Relaxed crystal structures

Li4V5O10 (P1), relaxed in r2SCAN+U:
{"group": "P1", "cell": {"a": 5.074, "b": 5.907, "c": 6.611, "alpha": 104.01, "beta": 97.46, "gamma": 107.88}, "sites": [["Li", "1a", 0, 0, 0], ["Li", "1a", 0.1894, 0.4077, 0.4136], ["Li", "1a", 0.5907, 0.1972, 0.1974], ["Li", "1a", 0.8016, 0.6116, 0.6129], ["V", "1a", 0.0063, 0.512, 0.0095], ["V", "1a", 0.1974, 0.9055, 0.4124], ["V", "1a", 0.3919, 0.3094, 0.809], ["V", "1a", 0.6009, 0.707, 0.2], ["V", "1a", 0.7731, 0.1006, 0.6122], ["O", "1a", 0.0744, 0.422, 0.7062], ["O", "1a", 0.0821, 0.9769, 0.6946], ["O", "1a", 0.2875, 0.8508, 0.1287], ["O", "1a", 0.2984, 0.3692, 0.1036], ["O", "1a", 0.4912, 0.2461, 0.5159], ["O", "1a", 0.5126, 0.7729, 0.4941], ["O", "1a", 0.6983, 0.1778, 0.8984], ["O", "1a", 0.7011, 0.6404, 0.9183], ["O", "1a", 0.8894, 0.0443, 0.323], ["O", "1a", 0.9079, 0.5697, 0.3043]]}
